Relaxed crystal structures

Th2C (R-3m), relaxed in r2SCAN+D4:
{"group": "R-3m", "cell": {"a": 3.671, "c": 19.054}, "sites": [["Th", "6c", 0, 0, 0.2567], ["C", "3a", 0, 0, 0]]}

Th (Fm-3m), relaxed in r2SCAN+D4:
{"group": "Fm-3m", "cell": {"a": 5.017}, "sites": [["Th", "4a", 0, 0, 0]]}

ZnTe (P4/nmm), relaxed in r2SCAN+D4:
{"group": "P4/nmm", "origin": 1, "cell": {"a": 4.248, "c": 6.203}, "sites": [["Zn", "2a", 0, 0, 0], ["Te", "2c", 0, 0.5, 0.2674]]}
